BeCuGaS3 (Cc)

BeCuGaS3 was derived from BeCuGaSe3 (Cm; itself a constructed crystal) by rearranging the Cu and Ga atoms into a pattern of space group Cc, then replacing Se by S.

How was it computed?
r2SCAN: meta-GGA DFT (VASP), gave the structure
HSE06: hybrid DFT (VASP), at the r2SCAN geometry
PBEsol: plane-wave DFT (VASP), relaxed for itself

Computing times, on virtual CPUs of a shared AMD EPYC server
Method | k-points | One run
r2SCAN (VASP) | 5×5×4 | not given
r2SCAN (GPAW) | 5×5×4 | 12 min on 6 CPUs
PBEsol (VASP) | 5×5×4 | not given
MS1 (VASP) | 5×5×4 | not given
DD-r2SCANH (VASP) | 3×3×2 | not given
HSE06 (VASP) | 3×3×2 | not given
One run is the wall time to compute the 12-atom cell from scratch, at fixed geometry with those k-points, plus any analysis of its bands, orbitals and charges, which differs between methods. One run of DD-r2SCANH (VASP) leaves out the run for its permittivity.

The formation energy's elemental references include the S8 molecule.

Where are the atoms?
The crystal is monoclinic (Cc). Its primitive cell in extended XYZ format, in Å:
12
Lattice="3.1471 -5.4694 0.0013 6.3102 -0.0014 -0.0013 1.0567 1.8267 5.9537" pbc="T T T"
Be 6.241 -3.635 0.005
Be 2.014 0.029 2.982
Cu 7.297 1.817 5.951
Cu 8.304 -3.634 2.975
Ga 5.268 -1.769 2.945
Ga 4.117 0.115 5.922
S 8.285 -3.484 5.245
S 3.04 -1.717 2.28
S 5.273 -1.789 5.257
S 6.379 0.048 2.266
S 6.162 -3.716 2.155
S 1.984 -0.079 5.132

What does the calculation predict?
Band gap (eV): r2SCAN gives 2.06, HSE06 gives 2.98, PBEsol gives 1.67
Formation energy (eV/atom): r2SCAN gives −0.863, PBEsol gives −0.753
Volume per atom (Å³): r2SCAN gives 17.12, PBEsol gives 16.81
Harmonic-mean electron mass (m_e): r2SCAN gives 0.281, PBEsol gives 0.237

In r2SCAN the gap is direct; the valence edge is mainly Cu d and S p; the conduction edge is mainly S s and Ga s.

What is known of its stability?
At 0 K, the machine-learned potential MACE-MPA-0+D3(BJ) finds no imaginary vibration at the zone centre.